Relaxed structures: In0.1875Ga0.8125As0.25Sb0.75/In0.4375Al0.25Ga0.3125As0.1875Sb0.8125 on GaSb(001)

Each layer is strained to the substrate's lattice, and an alloy is one quasirandom cell.

Bulk In0.4375Al0.25Ga0.3125As0.1875Sb0.8125, strained in its (001) plane (4 Al, 3 As, 5 Ga, 7 In and 13 Sb atoms), relaxed in r2SCAN+rVV10:
32
Lattice="8.6394 0 0 0 8.6394 0 0 0 12.6479" pbc="T T T"
In 0.044 4.396 0.695
Al 4.28 4.418 0.651
Al 4.291 8.54 0.651
Ga 0.049 8.564 0.665
Sb 6.474 8.571 2.141
Sb 6.365 4.379 2.238
Sb 2.188 0.034 2.255
Sb 2.283 4.272 2.355
Al 2.224 2.127 3.882
In 6.414 2.128 3.859
In 2.29 6.502 4.019
In 6.327 6.507 4.018
Sb 0.085 2.161 5.411
Sb 8.627 6.478 5.542
Sb 4.23 2.14 5.628
As 4.308 6.496 5.733
Al 4.289 4.417 7.118
Ga 4.286 8.557 7.125
In 0.029 0.033 7.192
In 0.031 4.287 7.202
Sb 6.366 0.043 8.725
Sb 6.378 4.271 8.755
Sb 2.271 8.597 8.823
Sb 2.26 4.373 8.855
Ga 2.225 2.15 10.275
Ga 6.408 2.141 10.277
Ga 2.192 6.504 10.454
In 6.459 6.494 10.457
Sb 0.001 2.079 11.727
As 0.115 6.572 11.842
Sb 4.314 2.159 11.867
As 4.211 6.481 11.927

A superlattice of the two layers (7 Al, 10 As, 25 Ga, 16 In and 38 Sb atoms), relaxed in r2SCAN:
96
Lattice="8.6394 0 0 0 8.6394 0 0 0 37.0937" pbc="T T T"
Ga 4.28 4.355 0.632
Ga 0.046 4.268 0.713
In 0.139 0.048 0.818
Ga 4.196 8.625 0.821
Sb 6.464 4.205 2.123
Sb 6.407 0.112 2.266
Sb 2.188 4.326 2.251
As 2.249 0.016 2.391
Ga 2.2 6.551 3.737
Ga 2.135 2.119 3.77
Ga 6.531 2.201 3.83
In 6.453 6.436 3.759
As 0.021 2.238 5.152
Sb 4.319 2.16 5.304
Sb 0.1 6.403 5.3
Sb 4.234 6.49 5.412
Ga 0.037 4.176 6.731
In 0.009 0.141 6.762
Ga 4.297 4.279 6.842
Ga 4.31 0.047 6.881
Sb 2.154 4.243 8.331
Sb 6.492 4.264 8.304
Sb 6.418 0.042 8.431
Sb 2.219 0.052 8.448
Ga 2.176 6.43 9.798
Ga 6.458 6.445 9.817
Ga 2.185 2.191 9.975
Ga 6.447 2.183 9.977
As 0.018 2.226 11.241
Sb 0.009 6.391 11.269
As 4.286 2.169 11.352
Sb 4.302 6.448 11.382
Ga 0.017 4.189 12.712
In 0.094 0.097 12.789
Ga 4.212 0.128 12.799
Ga 4.303 4.169 12.809
As 2.241 0.058 14.324
Sb 6.389 0.118 14.279
Sb 6.52 4.161 14.252
Sb 2.122 4.267 14.304
Ga 2.183 6.587 15.662
Ga 2.089 2.06 15.82
In 6.453 6.459 15.801
Ga 6.573 2.131 15.927
As 0.037 2.041 17.28
Sb 4.301 2.156 17.311
Sb 0.134 6.584 17.306
Sb 4.176 6.48 17.378
Ga 0.05 0.094 18.836
In 0.075 4.22 18.816
Al 4.293 0.026 18.863
Al 4.249 4.292 18.855
Sb 6.486 0.001 20.321
Sb 2.178 0.099 20.441
Sb 6.388 4.336 20.366
Sb 2.261 4.232 20.551
Al 2.219 2.133 22.115
In 6.405 2.153 22.073
In 2.266 6.516 22.141
In 6.349 6.502 22.117
Sb 0.076 2.171 23.612
Sb 8.62 6.481 23.688
Sb 4.229 2.146 23.827
As 4.313 6.495 23.834
Al 4.29 4.44 25.261
Ga 4.289 8.534 25.266
In 0.027 0.025 25.352
In 0.033 4.307 25.37
Sb 6.36 0.036 26.867
Sb 6.369 4.281 26.899
Sb 2.272 4.383 27.001
Sb 2.277 8.591 26.967
Ga 6.401 2.141 28.406
Ga 2.232 2.152 28.412
Ga 2.199 6.504 28.595
In 6.454 6.497 28.594
Sb 8.635 2.084 29.85
Sb 4.32 2.16 30.008
As 0.111 6.564 29.958
As 4.216 6.491 30.066
Al 4.298 4.428 31.422
Al 4.293 8.542 31.443
Ga 0.047 8.555 31.409
In 0.024 4.404 31.468
Sb 6.495 8.563 32.907
Sb 2.163 0.026 33.008
Sb 6.362 4.405 33.038
Sb 2.283 4.295 33.087
Al 2.19 2.146 34.579
In 6.441 2.12 34.609
In 2.279 6.5 34.777
In 6.332 6.539 34.829
Sb 0.106 2.219 36.173
Sb 4.201 2.106 36.281
Sb 0.008 6.416 36.349
As 4.28 6.541 36.501
